Relaxed structures from a DFT study of the aqueous cleavage of the Si-N bond of Si(OH)2-NH in the ring Si(OH)2NH(SiH2NH) (a cluster model of silicon nitride) by H3PO4; 3 further explicit waters

They can include metastable forms and fragments. Learned potentials proposed many of the starting structures.

The reactants' complex (15 H, 2 N, 9 O, 1 P and 2 Si atoms, singlet), relaxed in B3LYP-D4 in a continuum of water:
29
pbc="F F F"
O 1.45 0.04 0.953
Si 0.962 1.486 0.454
O 1.026 1.745 -1.134
N 1.507 2.797 1.404
Si -0.009 3.266 2.07
N -0.725 1.873 1.11
O -1.94 -2.246 0.918
P -1.012 -2.175 -0.253
O -1.411 -0.876 -1.088
O -1.242 -3.422 -1.245
O 0.477 -2.179 0.009
O -1.852 -0.158 2.633
O 2.146 -2.196 -2.133
O 0.494 -0.215 -2.841
H 1.099 -0.824 0.565
H 0.87 1.02 -1.803
H 2.439 3.175 1.544
H -0.579 4.549 1.62
H -0.208 3.044 3.514
H -1.426 2.132 0.403
H -1.156 1.103 1.696
H -0.777 -0.65 -1.825
H -2.175 -3.584 -1.462
H -1.253 -0.41 3.352
H -1.884 -0.951 2.034
H 1.575 -2.314 -1.332
H 2.078 -3.032 -2.62
H 1.155 -0.956 -2.756
H 0.372 -0.041 -3.787

The products' complex (15 H, 2 N, 9 O, 1 P and 2 Si atoms, singlet), relaxed in B3LYP-D4 in a continuum of water:
29
pbc="F F F"
O 0.68 -2.362 -0.163
Si 0.912 -1.166 -1.235
O 1.924 -1.618 -2.431
N -0.57 -0.753 -1.99
Si -2.164 -0.857 -1.396
N -2.48 0.633 -0.377
O 0.812 2.554 -0.403
P 1.015 1.332 0.436
O 1.59 0.139 -0.478
O 2.211 1.611 1.437
O -0.196 0.797 1.174
O -1.484 2.82 -1.834
O 2.708 -0.43 3.031
O 0.282 -1.533 2.359
H 0.528 -2.154 0.797
H 2.866 -1.737 -2.237
H -0.471 -0.207 -2.851
H -2.343 -1.985 -0.47
H -3.161 -0.795 -2.477
H -1.745 0.704 0.373
H -2.345 1.507 -0.941
H 3.432 -0.984 2.7
H 2.434 0.84 2.049
H -1.833 3.71 -1.683
H -0.634 2.781 -1.322
H 1.889 -0.965 2.902
H -3.409 0.666 0.062
H -0.037 -0.642 2.047
H -0.412 -1.904 2.924

An intermediate (15 H, 2 N, 9 O, 1 P and 2 Si atoms, singlet), relaxed in B3LYP-D4 in a continuum of water:
29
pbc="F F F"
O 0.101 -2.835 0.151
Si 0.833 -1.352 0.061
O 1.15 -0.779 -1.472
N 1.653 -0.667 1.432
Si 3.182 -1.425 1.429
N 2.664 -2.33 -0.026
O -0.627 -0.354 0.304
P -2.151 -0.593 0.058
O -2.467 -0.1 -1.402
O -2.922 0.328 1.067
O -2.554 -2.013 0.238
O -1.126 1.913 -2.334
O -2.567 2.884 0.886
O 0.004 2.4 0.108
H -0.877 -2.801 0.233
H 0.507 -0.135 -1.805
H 1.249 0.009 2.073
H 4.355 -0.572 1.141
H 3.481 -2.335 2.556
H 3.185 -2.148 -0.888
H -0.04 1.45 0.342
H -1.93 0.686 -1.765
H 2.585 -3.346 0.071
H -3.054 3.273 0.142
H -0.502 1.661 -3.033
H -1.617 2.91 0.619
H -2.806 1.338 0.969
H -0.573 2.209 -1.574
H 0.863 2.723 0.418

An intermediate (15 H, 2 N, 9 O, 1 P and 2 Si atoms, singlet), relaxed in B3LYP-D4 in a continuum of water:
29
pbc="F F F"
O -0.912 -1.782 -0.826
Si 0.513 -1.033 -0.489
O 1.381 -0.437 -1.745
N 1.502 -2.758 -0.511
Si 2.008 -2.486 1.202
N 1.144 -1.015 1.128
O -2.094 2.069 -1.406
P -0.645 2.031 -1.047
O 0.39 1.983 -2.126
O -0.364 3.175 0.011
O -0.376 0.663 -0.143
O -2.095 0.296 1.662
O -3.25 -0.299 -0.733
O 2.047 2.905 1.054
H -1.749 -1.262 -0.834
H 1.145 0.486 -2.023
H 0.908 -3.575 -0.684
H 1.475 -3.545 2.083
H 3.479 -2.402 1.316
H 1.021 -0.283 1.821
H 2.257 -2.789 -1.203
H -1.044 0.574 0.659
H 2.183 1.947 1.137
H -2.802 0.041 1.027
H -2.404 1.11 2.089
H 0.567 3.136 0.394
H -2.969 0.583 -1.087
H -4.072 -0.536 -1.187
H 2.756 3.202 0.461

An intermediate (15 H, 2 N, 9 O, 1 P and 2 Si atoms, singlet), relaxed in B3LYP-D4 in a continuum of water:
29
pbc="F F F"
O -0.956 -2.287 -1.065
Si -0.186 -1.622 0.223
O -1.092 -1.148 1.507
N 1.548 -1.578 0.311
Si 1.923 -3.084 1.024
N 0.15 -3.413 1.043
O -1.584 -0.207 -2.601
P -1.044 0.897 -1.754
O -0.19 0.155 -0.54
O 0.095 1.646 -2.568
O -1.966 1.873 -1.096
O -2.247 1.31 1.553
O 1.021 1.851 0.835
O 1.095 3.722 -1.177
H -1.258 -1.649 -1.759
H -1.504 -0.246 1.51
H 2.154 -0.831 -0.014
H 2.472 -3.07 2.396
H 2.641 -4.067 0.186
H -0.281 -3.532 1.966
H -0.169 -4.196 0.463
H 0.32 0.859 0.07
H 0.46 2.457 -2.115
H -3.188 1.245 1.775
H -2.221 1.575 0.599
H 0.453 2.145 1.566
H 1.093 2.624 0.224
H 1.955 4.078 -1.455
H 0.507 4.492 -1.106

A reactant or product on its own (9 H, 2 N, 6 O, 1 P and 2 Si atoms, singlet), relaxed in B3LYP-D4 in a continuum of water:
20
pbc="F F F"
N -2.224 0.616 -0.463
Si -1.202 1.617 0.697
N 0.07 0.639 1.273
Si 1.565 0.214 0.554
O 1.941 1.476 -0.409
O 2.686 -0.15 1.682
O 1.507 -1.176 -0.325
P 0.432 -1.796 -1.354
O -0.369 -0.675 -1.952
O -0.594 -2.567 -0.375
O 1.154 -2.749 -2.241
H -2.871 1.18 -1.032
H -2.795 -0.093 0.018
H -0.737 2.731 -0.139
H -2.121 2.002 1.78
H -0.141 0.127 2.134
H 2.59 1.363 -1.119
H 2.904 0.514 2.353
H -0.219 -3.36 0.043
H -1.577 0.087 -1.125
